Relaxed structures: P63/mmc Ti2AlN(0001) on I41md TaP(101)

13 cells of Ti2AlN(0001) on 5 of TaP(101), with [4-510] along [1-3-1]; the film is strained by +0.5% and −2.1% in the plane and +0.5% along its normal. The learned potential PET-MAD placed the film on the substrate, for up to three pairs of terminations. DFT then relaxed up to 6 Å on each side of the interface, with the rest of the substrate held and the rest of the film rigid, and the same atoms of each slab alone.

The interface (26 Al, 26 N, 40 P, 40 Ta and 52 Ti atoms), relaxed in r2SCAN+rVV10:
184
Lattice="-4.9765 -5.9123 0 11.6119 -5.9123 0 0 0 38.4" pbc="T T F"
P 4.964 -10.051 6.675
P -3.33 -4.138 6.675
P -0.012 -4.138 6.675
P 3.305 -4.138 6.675
P 6.623 -4.138 6.675
Ta -3.317 -6.183 7.908
Ta 0 -6.183 7.908
Ta 3.318 -6.183 7.908
Ta 6.636 -6.183 7.908
Ta 9.954 -6.183 7.908
Ta 3.317 -9.549 8.53
Ta 6.635 -9.549 8.53
Ta -1.659 -3.637 8.53
Ta 1.659 -3.637 8.53
Ta 4.976 -3.637 8.53
P 1.659 -7.679 9.009
P 4.977 -7.679 9.009
P 8.295 -7.679 9.009
P 0 -1.767 9.009
P 3.318 -1.767 9.009
P 4.976 -10.852 9.941
P -3.319 -4.939 9.941
P -0.001 -4.939 9.941
P 3.317 -4.939 9.941
P 6.635 -4.939 9.941
Ta 0.001 -7.256 10.937
Ta 3.318 -7.256 10.937
Ta 6.636 -7.256 10.937
Ta 9.954 -7.256 10.937
Ta 1.66 -1.344 10.937
Ta 6.636 -10.424 11.757
Ta -1.658 -4.511 11.757
Ta 1.659 -4.511 11.757
Ta 4.977 -4.511 11.757
Ta 8.295 -4.511 11.757
P 1.659 -8.611 12.268
P 4.976 -8.611 12.268
P 8.294 -8.611 12.268
P 0 -2.698 12.268
P 3.318 -2.699 12.268
P -3.318 -5.887 13.064
P 0 -5.887 13.064
P 3.318 -5.887 13.064
P 6.635 -5.887 13.064
P 9.953 -5.887 13.064
Ta 0.003 -8.179 14.129
Ta 3.316 -8.181 14.136
Ta 6.632 -8.177 14.14
Ta -1.663 -2.257 14.139
Ta 1.661 -2.262 14.13
Ta 6.636 -11.341 14.926
Ta -1.648 -5.424 14.915
Ta 1.668 -5.426 14.915
Ta 4.977 -5.433 14.92
Ta 8.287 -5.43 14.928
P 4.974 -9.529 15.524
P 8.293 -9.526 15.505
P 0 -3.606 15.492
P 3.322 -3.61 15.504
P 6.63 -3.61 15.527
P 0.022 -6.81 16.209
P 3.319 -6.822 16.221
P 6.624 -6.824 16.238
P 9.943 -6.805 16.249
P 1.68 -0.892 16.215
Ta 6.659 -9.052 17.402
Ta 3.34 -9.044 17.43
Ta -1.658 -3.123 17.373
Ta 1.635 -3.115 17.368
Ta 4.943 -3.112 17.417
Ta -1.615 -6.381 17.995
Ta 1.659 -6.363 17.994
Ta 4.939 -6.411 18.012
Ta 8.263 -6.42 18.044
Ta 0.048 -0.535 18.013
P 6.566 -4.614 18.545
P 5.008 -10.576 18.561
P -3.26 -4.601 18.586
P 3.263 -4.564 18.581
P 0.003 -4.55 18.575
Ti -0.298 -2.404 20.28
Ti 2.628 -1.943 20.323
Ti 5.371 -9.045 20.401
Ti 8.334 -8.682 20.359
Ti 0.539 -7.353 20.396
Ti 3.487 -6.867 20.382
Ti 6.488 -6.41 20.441
Ti 2.541 -9.594 20.483
Ti -4.293 -5.532 20.538
Ti -1.423 -5.049 20.464
Ti 1.601 -4.627 20.461
Ti 4.643 -4.2 20.488
Ti 9.445 -5.987 20.558
N 7.008 -9.73 21.588
N 2.163 -7.927 21.594
N 5.115 -7.448 21.637
N -2.676 -6.175 21.611
N 0.244 -5.699 21.589
N 3.226 -5.23 21.637
N -1.668 -3.377 21.585
N 1.283 -2.949 21.574
N 4.215 -2.511 21.574
N 4.129 -10.205 21.653
N 8.073 -7.034 21.658
N 11.01 -6.621 21.659
N 6.195 -4.767 21.687
Ti 5.723 -10.797 22.819
Ti 3.797 -8.529 22.795
Ti 6.732 -8.092 22.781
Ti 9.675 -7.661 22.782
Ti -1.068 -6.749 22.766
Ti 1.873 -6.282 22.773
Ti 4.823 -5.82 22.801
Ti 7.774 -5.36 22.817
Ti -2.978 -4.45 22.789
Ti -0.049 -4.002 22.758
Ti 2.896 -3.541 22.762
Ti 5.838 -3.077 22.798
Ti 0.987 -1.304 22.775
Al 2.458 -9.604 25.028
Al 5.393 -9.149 25.028
Al 8.328 -8.695 25.028
Al 0.544 -7.33 25.028
Al 3.479 -6.875 25.028
Al 6.414 -6.421 25.028
Al 9.348 -5.966 25.028
Al -4.305 -5.511 25.028
Al -1.37 -5.056 25.028
Al 1.565 -4.601 25.028
Al 4.5 -4.147 25.028
Al -0.349 -2.327 25.028
Al 2.586 -1.873 25.028
Ti 5.698 -10.821 27.239
Ti 3.784 -8.547 27.239
Ti 6.719 -8.092 27.239
Ti 9.654 -7.638 27.239
Ti -1.065 -6.728 27.239
Ti 1.87 -6.273 27.239
Ti 4.805 -5.818 27.239
Ti 7.74 -5.364 27.239
Ti -2.979 -4.454 27.239
Ti -0.044 -3.999 27.239
Ti 2.891 -3.545 27.239
Ti 5.825 -3.09 27.239
Ti 0.977 -1.27 27.239
N 4.084 -10.217 28.41
N 7.019 -9.762 28.41
N 2.17 -7.943 28.41
N 5.105 -7.488 28.41
N 8.04 -7.033 28.41
N 10.975 -6.579 28.41
N -2.679 -6.124 28.41
N 0.256 -5.669 28.41
N 3.191 -5.214 28.41
N 6.126 -4.759 28.41
N -1.658 -3.395 28.41
N 1.277 -2.94 28.41
N 4.212 -2.485 28.41
Ti 2.471 -9.612 29.587
Ti 5.406 -9.157 29.587
Ti 8.34 -8.702 29.587
Ti 0.556 -7.338 29.587
Ti 3.491 -6.883 29.587
Ti 6.426 -6.428 29.587
Ti 9.361 -5.973 29.587
Ti -4.292 -5.519 29.587
Ti -1.358 -5.064 29.587
Ti 1.577 -4.609 29.587
Ti 4.512 -4.154 29.587
Ti -0.337 -2.335 29.587
Ti 2.598 -1.88 29.587
Al 5.712 -10.834 31.821
Al 3.798 -8.56 31.821
Al 6.733 -8.105 31.821
Al 9.668 -7.65 31.821
Al -1.051 -6.741 31.821
Al 1.884 -6.286 31.821
Al 4.819 -5.831 31.821
Al 7.754 -5.376 31.821
Al -2.965 -4.467 31.821
Al -0.03 -4.012 31.821
Al 2.905 -3.557 31.821
Al 5.84 -3.102 31.821
Al 0.991 -1.283 31.821

The strained slab of P63/mmc Ti2AlN(0001) alone (26 Al, 26 N and 52 Ti atoms), relaxed in r2SCAN+rVV10:
104
Lattice="-4.9765 -5.9123 0 11.6119 -5.9123 0 0 0 25.6" pbc="T T F"
Ti 2.508 -9.616 7.12
Ti 5.443 -9.162 7.121
Ti 8.377 -8.707 7.12
Ti 0.594 -7.342 7.121
Ti 3.528 -6.887 7.12
Ti 6.463 -6.433 7.12
Ti 9.398 -5.978 7.12
Ti -4.255 -5.523 7.12
Ti -1.32 -5.068 7.12
Ti 1.614 -4.614 7.12
Ti 4.549 -4.159 7.12
Ti -0.3 -2.34 7.12
Ti 2.635 -1.885 7.12
N 4.116 -10.219 8.262
N 7.051 -9.764 8.262
N 2.202 -7.945 8.262
N 5.137 -7.49 8.262
N 8.071 -7.035 8.262
N 11.006 -6.58 8.262
N -2.647 -6.126 8.262
N 0.288 -5.671 8.262
N 3.223 -5.216 8.262
N 6.157 -4.761 8.262
N -1.626 -3.397 8.262
N 1.308 -2.942 8.262
N 4.243 -2.487 8.262
Ti 5.729 -10.822 9.438
Ti 3.814 -8.548 9.438
Ti 6.749 -8.094 9.438
Ti 9.684 -7.639 9.438
Ti -1.034 -6.729 9.438
Ti 1.9 -6.274 9.438
Ti 4.835 -5.82 9.438
Ti 7.77 -5.365 9.438
Ti -2.949 -4.455 9.438
Ti -0.014 -4 9.438
Ti 2.921 -3.546 9.438
Ti 5.856 -3.091 9.438
Ti 1.007 -1.272 9.438
Al 2.482 -9.601 11.684
Al 5.417 -9.146 11.684
Al 8.351 -8.692 11.684
Al 0.568 -7.327 11.684
Al 3.503 -6.872 11.684
Al 6.438 -6.418 11.684
Al 9.372 -5.963 11.684
Al -4.281 -5.508 11.684
Al -1.346 -5.053 11.684
Al 1.589 -4.598 11.684
Al 4.523 -4.144 11.684
Al -0.326 -2.324 11.684
Al 2.609 -1.87 11.684
Ti 5.722 -10.818 13.895
Ti 3.808 -8.544 13.895
Ti 6.742 -8.089 13.895
Ti 9.677 -7.635 13.895
Ti -1.041 -6.725 13.895
Ti 1.894 -6.27 13.895
Ti 4.828 -5.815 13.895
Ti 7.763 -5.361 13.895
Ti -2.955 -4.451 13.895
Ti -0.02 -3.996 13.895
Ti 2.914 -3.542 13.895
Ti 5.849 -3.087 13.895
Ti 1 -1.268 13.895
N 4.108 -10.214 15.067
N 7.043 -9.759 15.067
N 2.194 -7.94 15.067
N 5.129 -7.485 15.067
N 8.064 -7.03 15.067
N 10.999 -6.575 15.067
N -2.655 -6.121 15.067
N 0.28 -5.666 15.067
N 3.215 -5.211 15.067
N 6.15 -4.756 15.067
N -1.634 -3.392 15.067
N 1.301 -2.937 15.067
N 4.236 -2.482 15.067
Ti 2.494 -9.609 16.243
Ti 5.429 -9.154 16.243
Ti 8.364 -8.699 16.243
Ti 0.58 -7.335 16.243
Ti 3.515 -6.88 16.243
Ti 6.45 -6.425 16.243
Ti 9.385 -5.971 16.243
Ti -4.269 -5.516 16.243
Ti -1.334 -5.061 16.243
Ti 1.601 -4.606 16.243
Ti 4.536 -4.151 16.243
Ti -0.313 -2.332 16.243
Ti 2.622 -1.877 16.243
Al 5.736 -10.831 18.478
Al 3.822 -8.557 18.478
Al 6.757 -8.102 18.478
Al 9.692 -7.647 18.478
Al -1.027 -6.738 18.478
Al 1.908 -6.283 18.478
Al 4.843 -5.828 18.478
Al 7.778 -5.373 18.478
Al -2.941 -4.464 18.478
Al -0.006 -4.009 18.478
Al 2.929 -3.554 18.478
Al 5.864 -3.099 18.478
Al 1.015 -1.28 18.478

The interface (26 Al, 26 N, 40 P, 40 Ta and 52 Ti atoms), relaxed in r2SCAN+rVV10:
184
Lattice="-4.9765 -5.9123 0 11.6119 -5.9123 0 0 0 38.4" pbc="T T F"
Ta -3.321 -5.976 6.998
Ta -0.003 -5.976 6.998
Ta 3.314 -5.976 6.998
Ta 6.632 -5.976 6.998
Ta 9.95 -5.976 6.998
Ta 3.318 -9.58 7.674
Ta 6.635 -9.58 7.674
Ta -1.659 -3.668 7.674
Ta 1.659 -3.668 7.674
Ta 4.976 -3.668 7.674
P 1.659 -7.64 7.95
P 4.977 -7.64 7.95
P 8.294 -7.64 7.95
P 0 -1.728 7.95
P 3.318 -1.728 7.95
P 4.976 -10.787 9.068
P -3.318 -4.875 9.068
P 0 -4.875 9.068
P 3.318 -4.875 9.068
P 6.635 -4.875 9.068
Ta 0.001 -7.22 9.95
Ta 3.318 -7.22 9.95
Ta 6.636 -7.22 9.95
Ta 9.954 -7.22 9.95
Ta 1.659 -1.307 9.95
Ta 6.636 -10.383 10.857
Ta -1.658 -4.471 10.857
Ta 1.659 -4.471 10.857
Ta 4.977 -4.471 10.857
Ta 8.295 -4.471 10.857
P 1.658 -8.543 11.312
P 4.976 -8.543 11.312
P 8.294 -8.543 11.312
P -0.001 -2.63 11.312
P 3.317 -2.63 11.312
P -3.318 -5.887 12.119
P 0 -5.887 12.119
P 3.318 -5.887 12.119
P 6.635 -5.887 12.119
P 9.953 -5.887 12.119
Ta 0 -8.171 13.18
Ta 3.318 -8.171 13.18
Ta 6.635 -8.171 13.18
Ta -1.659 -2.258 13.18
Ta 1.659 -2.258 13.18
Ta 6.637 -11.37 13.978
Ta -1.659 -5.467 13.987
Ta 1.665 -5.468 13.997
Ta 4.98 -5.458 13.99
Ta 8.298 -5.452 13.981
P 8.296 -9.555 14.494
P 4.981 -9.549 14.49
P 0.001 -3.649 14.489
P 3.317 -3.643 14.495
P 6.628 -3.639 14.493
P -0.002 -6.828 15.318
P 3.334 -6.809 15.32
P 6.649 -6.798 15.312
P 9.952 -6.815 15.302
P 1.637 -0.92 15.302
Ta 3.31 -9.126 16.315
Ta 6.644 -9.104 16.325
Ta -1.641 -3.222 16.328
Ta 1.657 -3.246 16.349
Ta 4.96 -3.232 16.359
Ta -1.708 -6.317 17.13
Ta 1.684 -6.345 17.19
Ta 5.025 -6.285 17.198
Ta 8.321 -6.268 17.175
Ta -0.029 -0.386 17.159
P 4.995 -10.348 17.837
P -3.321 -4.493 17.807
P 0.021 -4.541 17.789
P 3.328 -4.505 17.87
P 6.652 -4.429 17.898
P -0.13 -7.757 18.32
P 3.429 -7.826 18.318
P 6.753 -7.717 18.337
P 1.559 -1.859 18.346
P 9.979 -7.749 18.359
Ti 1.683 -3.981 19.839
Ti -1.265 -4.394 19.946
Ti 6.535 -5.872 20.037
Ti 9.545 -5.476 20.043
Ti 4.66 -3.626 19.987
Ti 5.426 -8.628 20.066
Ti 8.41 -8.107 20.131
Ti 3.553 -6.25 20.071
Ti -4.149 -4.972 20.086
Ti 2.562 -9.095 20.151
Ti -2.105 -7.21 20.197
Ti 0.724 -6.734 20.2
Ti -0.128 -1.71 20.193
N 7.104 -9.215 21.242
N 5.194 -6.924 21.226
N -2.537 -5.522 21.247
N 0.375 -5.038 21.212
N 3.309 -4.609 21.243
N 4.161 -9.695 21.257
N -0.587 -7.836 21.349
N 2.303 -7.384 21.295
N 8.144 -6.466 21.258
N 11.106 -6.005 21.313
N 6.216 -4.221 21.285
N -1.521 -2.81 21.294
N 1.455 -2.358 21.323
Ti 5.798 -10.248 22.425
Ti 3.897 -7.979 22.441
Ti 6.807 -7.535 22.415
Ti 9.764 -7.061 22.446
Ti 1.994 -5.669 22.421
Ti 4.917 -5.262 22.422
Ti 7.846 -4.822 22.43
Ti -2.856 -3.872 22.427
Ti 0.091 -3.428 22.405
Ti 3.033 -2.983 22.426
Ti 0.982 -8.448 22.462
Ti -0.933 -6.108 22.456
Ti 1.121 -0.669 22.465
Al 7.415 -10.847 24.678
Al 2.566 -9.028 24.678
Al 5.501 -8.573 24.678
Al 8.436 -8.119 24.678
Al -2.283 -7.209 24.678
Al 0.652 -6.754 24.678
Al 3.587 -6.299 24.678
Al 6.522 -5.845 24.678
Al 9.457 -5.39 24.678
Al -1.262 -4.48 24.678
Al 1.673 -4.025 24.678
Al 4.608 -3.571 24.678
Al -0.241 -1.751 24.678
Ti 5.806 -10.245 26.889
Ti 0.957 -8.426 26.889
Ti 3.892 -7.971 26.889
Ti 6.827 -7.516 26.889
Ti 9.762 -7.062 26.889
Ti -0.957 -6.152 26.889
Ti 1.978 -5.697 26.889
Ti 4.913 -5.242 26.889
Ti 7.848 -4.788 26.889
Ti -2.871 -3.878 26.889
Ti 0.064 -3.423 26.889
Ti 2.999 -2.968 26.889
Ti 1.085 -0.695 26.889
N 4.192 -9.641 28.06
N 7.127 -9.186 28.06
N -0.657 -7.822 28.06
N 2.278 -7.367 28.06
N 5.213 -6.912 28.06
N 8.148 -6.457 28.06
N 11.083 -6.003 28.06
N -2.571 -5.548 28.06
N 0.364 -5.093 28.06
N 3.299 -4.638 28.06
N 6.234 -4.183 28.06
N -1.55 -2.819 28.06
N 1.385 -2.364 28.06
Ti 7.427 -10.855 29.237
Ti 2.579 -9.036 29.237
Ti 5.514 -8.581 29.237
Ti 8.448 -8.126 29.237
Ti -2.27 -7.217 29.237
Ti 0.665 -6.762 29.237
Ti 3.599 -6.307 29.237
Ti 6.534 -5.852 29.237
Ti 9.469 -5.397 29.237
Ti -1.25 -4.488 29.237
Ti 1.685 -4.033 29.237
Ti 4.62 -3.578 29.237
Ti -0.229 -1.759 29.237
Al 5.82 -10.258 31.471
Al 0.971 -8.438 31.471
Al 3.906 -7.984 31.471
Al 6.841 -7.529 31.471
Al 9.776 -7.074 31.471
Al -0.943 -6.165 31.471
Al 1.992 -5.71 31.471
Al 4.927 -5.255 31.471
Al 7.862 -4.8 31.471
Al -2.857 -3.891 31.471
Al 0.078 -3.436 31.471
Al 3.013 -2.981 31.471
Al 1.099 -0.707 31.471
